Relaxed structures from a DFT study of these cases:
- a 2-atom Nb cluster on bare TiN(100)
- a single Nb adatom on bare TiN(100)
- a 3-atom Nb cluster on bare TiN(100)
- a 4-atom Nb cluster on bare TiN(100)
- a 5-atom Nb cluster on bare TiN(100)
- a 6-atom Nb cluster on bare TiN(100)

They can include metastable forms and reference structures, such as a clean host or a free molecule. Learned potentials proposed many of the starting structures, and made any amorphous part.

A slab (N52NbTi52), relaxed in r2SCAN+rVV10 with the first 52 atoms held:
105
Lattice="10.77 0 0 0 10.77 0 0 0 24.9" pbc="T T F"
N 0 0 2
Ti 2.071 0.414 2
N 4.142 0.828 2
Ti 6.214 1.243 2
N 8.285 1.657 2
Ti 10.356 2.071 2
N 1.657 2.485 2
Ti 3.728 2.9 2
N 5.799 3.314 2
Ti 7.87 3.728 2
N 9.942 4.142 2
Ti 1.243 4.556 2
N 3.314 4.971 2
Ti 5.385 5.385 2
N 7.456 5.799 2
Ti 9.527 6.214 2
N 0.828 6.628 2
Ti 2.9 7.042 2
N 4.971 7.456 2
Ti 7.042 7.87 2
N 9.113 8.285 2
Ti 0.414 8.699 2
N 2.485 9.113 2
Ti 4.556 9.527 2
N 6.628 9.942 2
Ti 8.699 10.356 2
Ti 0 0 4.112
N 2.071 0.414 4.112
Ti 4.142 0.828 4.112
N 6.214 1.243 4.112
Ti 8.285 1.657 4.112
N 10.356 2.071 4.112
Ti 1.657 2.485 4.112
N 3.728 2.9 4.112
Ti 5.799 3.314 4.112
N 7.87 3.728 4.112
Ti 9.942 4.142 4.112
N 1.243 4.556 4.112
Ti 3.314 4.971 4.112
N 5.385 5.385 4.112
Ti 7.456 5.799 4.112
N 9.527 6.214 4.112
Ti 0.828 6.628 4.112
N 2.9 7.042 4.112
Ti 4.971 7.456 4.112
N 7.042 7.87 4.112
Ti 9.113 8.285 4.112
N 0.414 8.699 4.112
Ti 2.485 9.113 4.112
N 4.556 9.527 4.112
Ti 6.628 9.942 4.112
N 8.699 10.356 4.112
Ti 2.074 0.416 6.219
Ti 10.353 2.069 6.219
N 1.658 2.487 6.239
Ti 3.741 2.89 6.229
Ti 7.861 3.715 6.229
N 9.941 4.142 6.239
Ti 1.243 4.557 6.222
N 3.314 4.97 6.239
Ti 5.387 5.382 6.219
N 7.458 5.798 6.239
Ti 9.528 6.213 6.222
N 0.828 6.628 6.235
Ti 2.899 7.042 6.222
N 4.969 7.457 6.239
Ti 7.04 7.873 6.219
N 9.113 8.286 6.239
Ti 0.414 8.698 6.222
N 2.486 9.113 6.239
Ti 4.566 9.54 6.229
Ti 8.686 10.365 6.229
N -0.001 10.768 6.239
N 4.141 0.828 6.258
Ti 6.213 1.243 6.328
N 8.286 1.658 6.258
N 5.798 3.315 6.258
N 6.628 9.94 6.258
Ti 1.652 2.495 8.232
Ti 9.947 4.156 8.232
Ti 3.3 4.976 8.232
Ti 7.466 5.804 8.232
Ti 0.828 6.628 8.231
Ti 4.961 7.451 8.232
Ti 9.127 8.279 8.232
Ti 2.48 9.099 8.232
Ti 0.005 10.76 8.232
Ti 4.089 0.816 8.329
N 6.213 1.243 8.297
Ti 8.338 1.669 8.329
Ti 5.787 3.367 8.329
Ti 6.64 9.888 8.329
N 2.065 0.411 8.399
N 10.361 2.074 8.399
N 3.696 2.92 8.359
N 7.891 3.76 8.359
N 1.242 4.56 8.39
N 5.382 5.391 8.399
N 9.531 6.214 8.39
N 2.896 7.041 8.39
N 7.045 7.865 8.399
N 0.415 8.695 8.39
N 4.536 9.495 8.359
N 8.731 10.336 8.359
Nb 6.213 1.242 10.231

A slab (N52NbTi52), relaxed in RPBE with the first 52 atoms held:
105
Lattice="10.77 0 0 0 10.77 0 0 0 24.9" pbc="T T F"
N 0 0 2
Ti 2.071 0.414 2
N 4.142 0.828 2
Ti 6.214 1.243 2
N 8.285 1.657 2
Ti 10.356 2.071 2
N 1.657 2.485 2
Ti 3.728 2.9 2
N 5.799 3.314 2
Ti 7.87 3.728 2
N 9.942 4.142 2
Ti 1.243 4.556 2
N 3.314 4.971 2
Ti 5.385 5.385 2
N 7.456 5.799 2
Ti 9.527 6.214 2
N 0.828 6.628 2
Ti 2.9 7.042 2
N 4.971 7.456 2
Ti 7.042 7.87 2
N 9.113 8.285 2
Ti 0.414 8.699 2
N 2.485 9.113 2
Ti 4.556 9.527 2
N 6.628 9.942 2
Ti 8.699 10.356 2
Ti 0 0 4.112
N 2.071 0.414 4.112
Ti 4.142 0.828 4.112
N 6.214 1.243 4.112
Ti 8.285 1.657 4.112
N 10.356 2.071 4.112
Ti 1.657 2.485 4.112
N 3.728 2.9 4.112
Ti 5.799 3.314 4.112
N 7.87 3.728 4.112
Ti 9.942 4.142 4.112
N 1.243 4.556 4.112
Ti 3.314 4.971 4.112
N 5.385 5.385 4.112
Ti 7.456 5.799 4.112
N 9.527 6.214 4.112
Ti 0.828 6.628 4.112
N 2.9 7.042 4.112
Ti 4.971 7.456 4.112
N 7.042 7.87 4.112
Ti 9.113 8.285 4.112
N 0.414 8.699 4.112
Ti 2.485 9.113 4.112
N 4.556 9.527 4.112
Ti 6.628 9.942 4.112
N 8.699 10.356 4.112
Ti 2.076 0.416 6.266
N 4.141 0.828 6.298
N 8.286 1.658 6.298
Ti 10.351 2.069 6.266
N 1.657 2.487 6.277
Ti 3.741 2.89 6.278
N 5.798 3.315 6.298
Ti 7.861 3.715 6.278
N 9.941 4.143 6.277
Ti 1.243 4.557 6.267
N 3.313 4.97 6.277
Ti 5.387 5.38 6.266
N 7.457 5.799 6.277
Ti 9.528 6.213 6.267
N 0.829 6.628 6.273
Ti 2.899 7.042 6.267
N 4.97 7.456 6.277
Ti 7.04 7.875 6.266
N 9.114 8.286 6.277
Ti 0.414 8.698 6.267
N 2.487 9.113 6.277
Ti 4.566 9.54 6.279
N 6.628 9.94 6.298
Ti 8.686 10.365 6.279
N 0 10.769 6.277
Ti 6.213 1.243 6.377
Ti 1.652 2.496 8.299
Ti 9.948 4.157 8.299
Ti 3.299 4.977 8.299
Ti 7.467 5.805 8.299
Ti 0.828 6.628 8.298
Ti 4.96 7.451 8.299
Ti 9.128 8.278 8.3
Ti 2.479 9.098 8.3
Ti 0.005 10.759 8.3
Ti 4.085 0.815 8.411
N 6.213 1.243 8.362
Ti 8.342 1.67 8.411
N 3.693 2.922 8.447
Ti 5.786 3.372 8.411
N 7.893 3.763 8.447
N 4.534 9.492 8.447
Ti 6.641 9.884 8.411
N 8.734 10.333 8.447
N 2.063 0.411 8.491
N 10.364 2.075 8.491
N 1.242 4.561 8.48
N 5.382 5.393 8.491
N 9.531 6.214 8.48
N 2.896 7.041 8.48
N 7.045 7.862 8.491
N 0.415 8.695 8.48
Nb 6.214 1.243 10.29

A slab (N52NbTi52), relaxed in PBEsol with the first 52 atoms held:
105
Lattice="10.77 0 0 0 10.77 0 0 0 24.9" pbc="T T F"
N 0 0 2
Ti 2.071 0.414 2
N 4.142 0.828 2
Ti 6.214 1.243 2
N 8.285 1.657 2
Ti 10.356 2.071 2
N 1.657 2.485 2
Ti 3.728 2.9 2
N 5.799 3.314 2
Ti 7.87 3.728 2
N 9.942 4.142 2
Ti 1.243 4.556 2
N 3.314 4.971 2
Ti 5.385 5.385 2
N 7.456 5.799 2
Ti 9.527 6.214 2
N 0.828 6.628 2
Ti 2.9 7.042 2
N 4.971 7.456 2
Ti 7.042 7.87 2
N 9.113 8.285 2
Ti 0.414 8.699 2
N 2.485 9.113 2
Ti 4.556 9.527 2
N 6.628 9.942 2
Ti 8.699 10.356 2
Ti 0 0 4.112
N 2.071 0.414 4.112
Ti 4.142 0.828 4.112
N 6.214 1.243 4.112
Ti 8.285 1.657 4.112
N 10.356 2.071 4.112
Ti 1.657 2.485 4.112
N 3.728 2.9 4.112
Ti 5.799 3.314 4.112
N 7.87 3.728 4.112
Ti 9.942 4.142 4.112
N 1.243 4.556 4.112
Ti 3.314 4.971 4.112
N 5.385 5.385 4.112
Ti 7.456 5.799 4.112
N 9.527 6.214 4.112
Ti 0.828 6.628 4.112
N 2.9 7.042 4.112
Ti 4.971 7.456 4.112
N 7.042 7.87 4.112
Ti 9.113 8.285 4.112
N 0.414 8.699 4.112
Ti 2.485 9.113 4.112
N 4.556 9.527 4.112
Ti 6.628 9.942 4.112
N 8.699 10.356 4.112
Ti 2.077 0.417 6.201
N 4.138 0.827 6.233
N 8.289 1.658 6.233
Ti 10.35 2.069 6.201
N 1.657 2.487 6.22
Ti 3.744 2.889 6.214
N 5.798 3.318 6.233
Ti 7.86 3.712 6.214
N 9.94 4.143 6.22
Ti 1.243 4.558 6.2
N 3.314 4.969 6.22
Ti 5.388 5.379 6.201
N 7.458 5.799 6.22
Ti 9.528 6.213 6.2
N 0.828 6.628 6.215
Ti 2.899 7.042 6.2
N 4.969 7.457 6.22
Ti 7.039 7.877 6.201
N 9.113 8.286 6.22
Ti 0.414 8.698 6.201
N 2.487 9.113 6.22
Ti 4.567 9.543 6.214
N 6.629 9.938 6.233
Ti 8.683 10.367 6.214
N -0.001 10.768 6.22
Ti 6.213 1.243 6.285
N 6.213 1.243 8.243
Ti 1.652 2.497 8.197
Ti 9.946 4.157 8.197
Ti 3.299 4.975 8.197
Ti 7.468 5.804 8.197
Ti 0.828 6.628 8.194
Ti 4.959 7.451 8.197
Ti 9.128 8.28 8.197
Ti 2.481 9.098 8.197
Ti 0.005 10.758 8.198
Ti 4.085 0.816 8.29
Ti 8.342 1.67 8.291
N 3.691 2.924 8.335
Ti 5.786 3.371 8.291
N 7.894 3.765 8.335
N 4.533 9.49 8.335
Ti 6.641 9.884 8.29
N 8.736 10.332 8.336
N 2.064 0.411 8.369
N 10.363 2.074 8.369
N 1.241 4.561 8.357
N 5.382 5.392 8.369
N 9.531 6.215 8.357
N 2.895 7.04 8.357
N 7.045 7.864 8.369
N 0.416 8.695 8.357
Nb 6.214 1.243 10.133

A slab (N52Nb2Ti52, net moment 0.3 μB), relaxed in r2SCAN+rVV10 with the first 52 atoms held:
106
Lattice="10.77 0 0 0 10.77 0 0 0 24.9" pbc="T T F"
N 0 0 2
Ti 2.071 0.414 2
N 4.142 0.828 2
Ti 6.214 1.243 2
N 8.285 1.657 2
Ti 10.356 2.071 2
N 1.657 2.485 2
Ti 3.728 2.9 2
N 5.799 3.314 2
Ti 7.87 3.728 2
N 9.942 4.142 2
Ti 1.243 4.556 2
N 3.314 4.971 2
Ti 5.385 5.385 2
N 7.456 5.799 2
Ti 9.527 6.214 2
N 0.828 6.628 2
Ti 2.9 7.042 2
N 4.971 7.456 2
Ti 7.042 7.87 2
N 9.113 8.285 2
Ti 0.414 8.699 2
N 2.485 9.113 2
Ti 4.556 9.527 2
N 6.628 9.942 2
Ti 8.699 10.356 2
Ti 0 0 4.112
N 2.071 0.414 4.112
Ti 4.142 0.828 4.112
N 6.214 1.243 4.112
Ti 8.285 1.657 4.112
N 10.356 2.071 4.112
Ti 1.657 2.485 4.112
N 3.728 2.9 4.112
Ti 5.799 3.314 4.112
N 7.87 3.728 4.112
Ti 9.942 4.142 4.112
N 1.243 4.556 4.112
Ti 3.314 4.971 4.112
N 5.385 5.385 4.112
Ti 7.456 5.799 4.112
N 9.527 6.214 4.112
Ti 0.828 6.628 4.112
N 2.9 7.042 4.112
Ti 4.971 7.456 4.112
N 7.042 7.87 4.112
Ti 9.113 8.285 4.112
N 0.414 8.699 4.112
Ti 2.485 9.113 4.112
N 4.556 9.527 4.112
Ti 6.628 9.942 4.112
N 8.699 10.356 4.112
N 10.766 0 6.238
Ti 2.074 0.424 6.218
N 4.139 0.824 6.242
Ti 10.356 2.071 6.222
N 5.803 3.318 6.242
Ti 7.867 3.718 6.219
N 9.945 4.142 6.238
Ti 1.258 4.548 6.225
Ti 5.375 5.378 6.218
N 7.459 5.804 6.235
Ti 9.535 6.214 6.213
N 0.83 6.625 6.235
Ti 2.899 7.031 6.218
N 4.971 7.456 6.237
Ti 7.043 7.881 6.217
N 9.111 8.288 6.235
Ti 0.406 8.699 6.213
N 2.482 9.108 6.235
Ti 4.567 9.534 6.218
Ti 8.683 10.365 6.225
Ti 6.204 1.251 6.316
N 8.283 1.659 6.263
N 1.659 2.483 6.263
Ti 3.739 2.892 6.316
N 3.317 4.966 6.263
N 6.625 9.947 6.262
Ti 9.937 4.158 8.233
Ti 7.475 5.835 8.228
Ti 0.819 6.623 8.231
Ti 4.971 7.456 8.231
Ti 9.122 8.289 8.231
Ti 2.467 9.077 8.228
Ti 0.004 10.754 8.233
Ti 4.066 0.719 8.315
Ti 8.345 1.656 8.292
Ti 1.596 2.487 8.294
N 3.746 2.887 8.35
Ti 5.875 3.423 8.316
Ti 3.295 5.02 8.293
Ti 6.646 9.893 8.291
N 2.046 0.376 8.369
N 6.195 1.256 8.355
N 10.356 2.071 8.415
N 7.895 3.766 8.37
N 1.235 4.564 8.376
N 5.408 5.418 8.369
N 9.535 6.221 8.382
N 2.893 7.037 8.398
N 7.048 7.876 8.397
N 0.407 8.691 8.382
N 4.534 9.494 8.37
N 8.706 10.349 8.378
Nb 5.899 1.457 10.373
Nb 4.021 2.696 10.368

A slab (N52Nb2Ti52), relaxed in RPBE with the first 52 atoms held:
106
Lattice="10.77 0 0 0 10.77 0 0 0 24.9" pbc="T T F"
N 0 0 2
Ti 2.071 0.414 2
N 4.142 0.828 2
Ti 6.214 1.243 2
N 8.285 1.657 2
Ti 10.356 2.071 2
N 1.657 2.485 2
Ti 3.728 2.9 2
N 5.799 3.314 2
Ti 7.87 3.728 2
N 9.942 4.142 2
Ti 1.243 4.556 2
N 3.314 4.971 2
Ti 5.385 5.385 2
N 7.456 5.799 2
Ti 9.527 6.214 2
N 0.828 6.628 2
Ti 2.9 7.042 2
N 4.971 7.456 2
Ti 7.042 7.87 2
N 9.113 8.285 2
Ti 0.414 8.699 2
N 2.485 9.113 2
Ti 4.556 9.527 2
N 6.628 9.942 2
Ti 8.699 10.356 2
Ti 0 0 4.112
N 2.071 0.414 4.112
Ti 4.142 0.828 4.112
N 6.214 1.243 4.112
Ti 8.285 1.657 4.112
N 10.356 2.071 4.112
Ti 1.657 2.485 4.112
N 3.728 2.9 4.112
Ti 5.799 3.314 4.112
N 7.87 3.728 4.112
Ti 9.942 4.142 4.112
N 1.243 4.556 4.112
Ti 3.314 4.971 4.112
N 5.385 5.385 4.112
Ti 7.456 5.799 4.112
N 9.527 6.214 4.112
Ti 0.828 6.628 4.112
N 2.9 7.042 4.112
Ti 4.971 7.456 4.112
N 7.042 7.87 4.112
Ti 9.113 8.285 4.112
N 0.414 8.699 4.112
Ti 2.485 9.113 4.112
N 4.556 9.527 4.112
Ti 6.628 9.942 4.112
N 8.699 10.356 4.112
N 10.767 -0.001 6.275
Ti 2.075 0.423 6.265
N 4.14 0.827 6.288
N 8.283 1.659 6.302
Ti 10.356 2.071 6.268
N 1.659 2.484 6.302
N 5.802 3.316 6.288
Ti 7.867 3.719 6.265
N 9.945 4.143 6.275
Ti 1.257 4.55 6.271
N 3.317 4.965 6.303
Ti 5.376 5.376 6.264
N 7.459 5.803 6.272
Ti 9.535 6.216 6.256
N 0.83 6.625 6.272
Ti 2.897 7.032 6.263
N 4.971 7.456 6.273
Ti 7.045 7.881 6.263
N 9.112 8.288 6.272
Ti 0.407 8.696 6.257
N 2.483 9.109 6.272
Ti 4.565 9.536 6.264
N 6.625 9.947 6.302
Ti 8.684 10.363 6.271
Ti 6.203 1.25 6.376
Ti 3.739 2.891 6.377
Ti 9.94 4.159 8.298
Ti 7.475 5.834 8.294
Ti 0.819 6.624 8.297
Ti 4.971 7.456 8.295
Ti 9.123 8.289 8.297
Ti 2.466 9.078 8.294
Ti 0.002 10.753 8.299
Ti 4.066 0.722 8.392
Ti 8.348 1.657 8.356
Ti 1.593 2.486 8.358
N 3.743 2.889 8.449
Ti 5.874 3.421 8.392
Ti 3.295 5.024 8.359
Ti 6.646 9.888 8.356
N 2.045 0.379 8.461
N 6.198 1.254 8.455
N 10.356 2.071 8.505
N 7.896 3.763 8.462
N 1.236 4.565 8.471
N 5.406 5.418 8.461
N 9.534 6.221 8.47
N 2.893 7.039 8.488
N 7.048 7.873 8.487
N 0.407 8.692 8.47
N 4.537 9.495 8.462
N 8.705 10.348 8.474
Nb 5.903 1.451 10.492
Nb 4.012 2.708 10.486

A slab (N52Nb2Ti52), relaxed in PBEsol with the first 52 atoms held:
106
Lattice="10.77 0 0 0 10.77 0 0 0 24.9" pbc="T T F"
N 0 0 2
Ti 2.071 0.414 2
N 4.142 0.828 2
Ti 6.214 1.243 2
N 8.285 1.657 2
Ti 10.356 2.071 2
N 1.657 2.485 2
Ti 3.728 2.9 2
N 5.799 3.314 2
Ti 7.87 3.728 2
N 9.942 4.142 2
Ti 1.243 4.556 2
N 3.314 4.971 2
Ti 5.385 5.385 2
N 7.456 5.799 2
Ti 9.527 6.214 2
N 0.828 6.628 2
Ti 2.9 7.042 2
N 4.971 7.456 2
Ti 7.042 7.87 2
N 9.113 8.285 2
Ti 0.414 8.699 2
N 2.485 9.113 2
Ti 4.556 9.527 2
N 6.628 9.942 2
Ti 8.699 10.356 2
Ti 0 0 4.112
N 2.071 0.414 4.112
Ti 4.142 0.828 4.112
N 6.214 1.243 4.112
Ti 8.285 1.657 4.112
N 10.356 2.071 4.112
Ti 1.657 2.485 4.112
N 3.728 2.9 4.112
Ti 5.799 3.314 4.112
N 7.87 3.728 4.112
Ti 9.942 4.142 4.112
N 1.243 4.556 4.112
Ti 3.314 4.971 4.112
N 5.385 5.385 4.112
Ti 7.456 5.799 4.112
N 9.527 6.214 4.112
Ti 0.828 6.628 4.112
N 2.9 7.042 4.112
Ti 4.971 7.456 4.112
N 7.042 7.87 4.112
Ti 9.113 8.285 4.112
N 0.414 8.699 4.112
Ti 2.485 9.113 4.112
N 4.556 9.527 4.112
Ti 6.628 9.942 4.112
N 8.699 10.356 4.112
Ti 2.074 0.425 6.2
N 4.137 0.824 6.221
N 8.284 1.658 6.24
Ti 10.356 2.071 6.201
N 1.657 2.484 6.24
N 5.804 3.319 6.221
Ti 7.868 3.718 6.2
N 9.946 4.144 6.217
Ti 1.259 4.549 6.205
N 3.317 4.967 6.24
Ti 5.375 5.376 6.2
N 7.459 5.804 6.214
Ti 9.535 6.217 6.194
N 0.83 6.624 6.215
Ti 2.897 7.03 6.198
N 4.971 7.456 6.216
Ti 7.045 7.882 6.198
N 9.112 8.288 6.215
Ti 0.406 8.695 6.194
N 2.482 9.108 6.214
Ti 4.566 9.537 6.2
N 6.625 9.945 6.24
Ti 8.683 10.363 6.205
N 10.766 10.768 6.217
Ti 6.201 1.25 6.288
Ti 3.74 2.892 6.288
Ti 8.349 1.657 8.247
Ti 1.592 2.485 8.244
Ti 9.938 4.159 8.196
Ti 3.295 5.024 8.245
Ti 7.475 5.834 8.192
Ti 0.819 6.623 8.195
Ti 4.971 7.456 8.194
Ti 9.123 8.29 8.195
Ti 2.467 9.078 8.192
Ti 6.647 9.888 8.248
Ti 0.003 10.753 8.196
N 2.045 0.377 8.344
Ti 4.064 0.715 8.268
N 6.193 1.257 8.319
N 3.749 2.885 8.325
Ti 5.879 3.426 8.268
N 7.897 3.766 8.343
N 5.407 5.419 8.344
N 4.534 9.493 8.343
N 10.355 2.071 8.379
N 1.238 4.563 8.354
N 9.535 6.221 8.351
N 2.893 7.038 8.364
N 7.048 7.875 8.364
N 0.407 8.691 8.351
N 8.705 10.349 8.352
Nb 5.924 1.44 10.305
Nb 4.043 2.69 10.311

A slab (N52Nb3Ti52, net moment 0.8 μB), relaxed in r2SCAN+rVV10 with the first 52 atoms held:
107
Lattice="10.77 0 0 0 10.77 0 0 0 24.9" pbc="T T F"
N 0 0 2
Ti 2.071 0.414 2
N 4.142 0.828 2
Ti 6.214 1.243 2
N 8.285 1.657 2
Ti 10.356 2.071 2
N 1.657 2.485 2
Ti 3.728 2.9 2
N 5.799 3.314 2
Ti 7.87 3.728 2
N 9.942 4.142 2
Ti 1.243 4.556 2
N 3.314 4.971 2
Ti 5.385 5.385 2
N 7.456 5.799 2
Ti 9.527 6.214 2
N 0.828 6.628 2
Ti 2.9 7.042 2
N 4.971 7.456 2
Ti 7.042 7.87 2
N 9.113 8.285 2
Ti 0.414 8.699 2
N 2.485 9.113 2
Ti 4.556 9.527 2
N 6.628 9.942 2
Ti 8.699 10.356 2
Ti 0 0 4.112
N 2.071 0.414 4.112
Ti 4.142 0.828 4.112
N 6.214 1.243 4.112
Ti 8.285 1.657 4.112
N 10.356 2.071 4.112
Ti 1.657 2.485 4.112
N 3.728 2.9 4.112
Ti 5.799 3.314 4.112
N 7.87 3.728 4.112
Ti 9.942 4.142 4.112
N 1.243 4.556 4.112
Ti 3.314 4.971 4.112
N 5.385 5.385 4.112
Ti 7.456 5.799 4.112
N 9.527 6.214 4.112
Ti 0.828 6.628 4.112
N 2.9 7.042 4.112
Ti 4.971 7.456 4.112
N 7.042 7.87 4.112
Ti 9.113 8.285 4.112
N 0.414 8.699 4.112
Ti 2.485 9.113 4.112
N 4.556 9.527 4.112
Ti 6.628 9.942 4.112
N 8.699 10.356 4.112
Ti 2.065 0.419 6.218
N 8.285 1.658 6.198
Ti 3.735 2.898 6.223
Ti 7.871 3.717 6.212
Ti 1.24 4.548 6.222
N 3.311 4.969 6.234
Ti 5.381 5.383 6.211
N 7.454 5.803 6.236
Ti 9.531 6.216 6.219
N 0.829 6.627 6.235
Ti 2.895 7.036 6.214
N 4.968 7.455 6.235
Ti 7.045 7.89 6.211
N 9.114 8.282 6.246
Ti 0.405 8.705 6.219
N 2.488 9.112 6.236
Ti 4.565 9.53 6.216
N 4.144 0.828 6.256
Ti 6.227 1.238 6.32
Ti 10.344 2.062 6.319
N 1.656 2.484 6.257
N 5.798 3.314 6.255
N 9.944 4.142 6.255
N 6.625 9.943 6.269
Ti 8.7 10.353 6.283
N 0.003 10.769 6.269
Ti 3.304 4.978 8.233
Ti 7.444 5.795 8.228
Ti 0.85 6.624 8.232
Ti 4.96 7.433 8.231
Ti 2.507 9.086 8.231
Ti 4.093 0.818 8.261
Ti 8.273 1.724 8.262
Ti 1.703 2.513 8.262
Ti 5.77 3.374 8.292
N 7.855 3.789 8.309
Ti 9.94 4.212 8.294
Ti 9.127 8.206 8.258
N 8.707 10.323 8.312
N 2.089 0.401 8.393
N 6.215 1.253 8.401
N 10.354 2.078 8.4
N 3.717 2.904 8.397
N 1.253 4.563 8.388
N 5.378 5.391 8.39
N 9.529 6.214 8.407
N 2.899 7.035 8.383
N 7.026 7.853 8.367
N 0.436 8.682 8.372
N 4.546 9.506 8.384
Ti 6.557 9.869 8.364
Ti 0.097 10.724 8.362
Nb 8.664 10.528 10.349
Nb 6.786 1.311 10.415
Nb 9.786 1.922 10.411

A slab (N52Nb3Ti52), relaxed in RPBE with the first 52 atoms held:
107
Lattice="10.77 0 0 0 10.77 0 0 0 24.9" pbc="T T F"
N 0 0 2
Ti 2.071 0.414 2
N 4.142 0.828 2
Ti 6.214 1.243 2
N 8.285 1.657 2
Ti 10.356 2.071 2
N 1.657 2.485 2
Ti 3.728 2.9 2
N 5.799 3.314 2
Ti 7.87 3.728 2
N 9.942 4.142 2
Ti 1.243 4.556 2
N 3.314 4.971 2
Ti 5.385 5.385 2
N 7.456 5.799 2
Ti 9.527 6.214 2
N 0.828 6.628 2
Ti 2.9 7.042 2
N 4.971 7.456 2
Ti 7.042 7.87 2
N 9.113 8.285 2
Ti 0.414 8.699 2
N 2.485 9.113 2
Ti 4.556 9.527 2
N 6.628 9.942 2
Ti 8.699 10.356 2
Ti 0 0 4.112
N 2.071 0.414 4.112
Ti 4.142 0.828 4.112
N 6.214 1.243 4.112
Ti 8.285 1.657 4.112
N 10.356 2.071 4.112
Ti 1.657 2.485 4.112
N 3.728 2.9 4.112
Ti 5.799 3.314 4.112
N 7.87 3.728 4.112
Ti 9.942 4.142 4.112
N 1.243 4.556 4.112
Ti 3.314 4.971 4.112
N 5.385 5.385 4.112
Ti 7.456 5.799 4.112
N 9.527 6.214 4.112
Ti 0.828 6.628 4.112
N 2.9 7.042 4.112
Ti 4.971 7.456 4.112
N 7.042 7.87 4.112
Ti 9.113 8.285 4.112
N 0.414 8.699 4.112
Ti 2.485 9.113 4.112
N 4.556 9.527 4.112
Ti 6.628 9.942 4.112
N 8.699 10.356 4.112
N 8.285 1.659 6.245
N 0.003 -0.001 6.314
Ti 2.067 0.417 6.264
N 4.145 0.827 6.295
N 1.656 2.483 6.296
Ti 3.735 2.897 6.27
N 5.798 3.313 6.295
Ti 7.871 3.719 6.251
N 9.943 4.142 6.295
Ti 1.241 4.548 6.267
N 3.311 4.968 6.271
Ti 5.379 5.383 6.254
N 7.453 5.803 6.271
Ti 9.531 6.218 6.266
N 0.829 6.627 6.271
Ti 2.895 7.035 6.256
N 4.968 7.455 6.271
Ti 7.043 7.889 6.253
N 9.114 8.284 6.283
Ti 0.408 8.705 6.264
N 2.488 9.111 6.273
Ti 4.564 9.529 6.261
N 6.625 9.944 6.313
Ti 8.699 10.354 6.333
Ti 6.224 1.236 6.384
Ti 10.348 2.061 6.382
Ti 4.092 0.816 8.33
Ti 8.271 1.736 8.33
Ti 1.707 2.512 8.331
Ti 3.305 4.976 8.299
Ti 7.444 5.8 8.288
Ti 0.849 6.622 8.298
Ti 4.959 7.432 8.296
Ti 9.128 8.202 8.318
Ti 2.506 9.085 8.297
Ti 5.774 3.377 8.354
N 7.855 3.79 8.393
Ti 9.938 4.213 8.356
Ti 6.556 9.866 8.439
N 8.706 10.326 8.401
Ti 0.097 10.721 8.437
N 2.091 0.4 8.485
N 6.218 1.253 8.505
N 10.353 2.077 8.505
N 3.72 2.902 8.492
N 1.254 4.561 8.482
N 5.378 5.392 8.48
N 9.529 6.213 8.499
N 2.899 7.033 8.47
N 7.027 7.853 8.46
N 0.434 8.679 8.465
N 4.543 9.504 8.475
Nb 6.757 1.296 10.526
Nb 9.811 1.923 10.522
Nb 8.663 10.529 10.453

A slab (N52Nb3Ti52), relaxed in PBEsol with the first 52 atoms held:
107
Lattice="10.77 0 0 0 10.77 0 0 0 24.9" pbc="T T F"
N 0 0 2
Ti 2.071 0.414 2
N 4.142 0.828 2
Ti 6.214 1.243 2
N 8.285 1.657 2
Ti 10.356 2.071 2
N 1.657 2.485 2
Ti 3.728 2.9 2
N 5.799 3.314 2
Ti 7.87 3.728 2
N 9.942 4.142 2
Ti 1.243 4.556 2
N 3.314 4.971 2
Ti 5.385 5.385 2
N 7.456 5.799 2
Ti 9.527 6.214 2
N 0.828 6.628 2
Ti 2.9 7.042 2
N 4.971 7.456 2
Ti 7.042 7.87 2
N 9.113 8.285 2
Ti 0.414 8.699 2
N 2.485 9.113 2
Ti 4.556 9.527 2
N 6.628 9.942 2
Ti 8.699 10.356 2
Ti 0 0 4.112
N 2.071 0.414 4.112
Ti 4.142 0.828 4.112
N 6.214 1.243 4.112
Ti 8.285 1.657 4.112
N 10.356 2.071 4.112
Ti 1.657 2.485 4.112
N 3.728 2.9 4.112
Ti 5.799 3.314 4.112
N 7.87 3.728 4.112
Ti 9.942 4.142 4.112
N 1.243 4.556 4.112
Ti 3.314 4.971 4.112
N 5.385 5.385 4.112
Ti 7.456 5.799 4.112
N 9.527 6.214 4.112
Ti 0.828 6.628 4.112
N 2.9 7.042 4.112
Ti 4.971 7.456 4.112
N 7.042 7.87 4.112
Ti 9.113 8.285 4.112
N 0.414 8.699 4.112
Ti 2.485 9.113 4.112
N 4.556 9.527 4.112
Ti 6.628 9.942 4.112
N 8.699 10.356 4.112
Ti 2.068 0.418 6.199
N 4.143 0.827 6.234
N 8.285 1.659 6.176
N 1.658 2.484 6.235
Ti 3.735 2.898 6.205
N 5.797 3.316 6.233
Ti 7.871 3.72 6.192
N 9.943 4.145 6.234
Ti 1.24 4.547 6.203
N 3.311 4.969 6.215
Ti 5.38 5.383 6.192
N 7.454 5.803 6.215
Ti 9.531 6.218 6.199
N 0.829 6.626 6.215
Ti 2.895 7.035 6.193
N 4.968 7.455 6.214
Ti 7.044 7.888 6.192
N 9.113 8.282 6.225
Ti 0.406 8.704 6.2
N 2.487 9.111 6.216
Ti 4.564 9.529 6.197
N 6.623 9.942 6.246
N 0.005 10.768 6.247
Ti 6.223 1.237 6.297
Ti 10.349 2.061 6.296
Ti 8.698 10.356 6.253
Ti 4.09 0.815 8.223
Ti 8.27 1.742 8.207
Ti 1.708 2.513 8.224
Ti 5.775 3.377 8.245
Ti 9.936 4.213 8.247
Ti 3.304 4.977 8.196
Ti 7.444 5.797 8.19
Ti 0.849 6.624 8.195
Ti 4.959 7.434 8.194
Ti 9.128 8.204 8.214
Ti 2.506 9.087 8.194
N 7.855 3.792 8.295
N 7.026 7.855 8.345
N 0.434 8.681 8.348
Ti 6.554 9.864 8.309
N 8.705 10.329 8.282
Ti 0.1 10.72 8.307
N 2.091 0.4 8.363
N 6.221 1.251 8.375
N 10.35 2.075 8.375
N 3.719 2.902 8.369
N 1.254 4.562 8.361
N 5.377 5.392 8.357
N 9.529 6.214 8.373
N 2.899 7.033 8.35
N 4.544 9.504 8.355
Nb 6.758 1.302 10.344
Nb 9.816 1.925 10.341
Nb 8.658 10.56 10.285
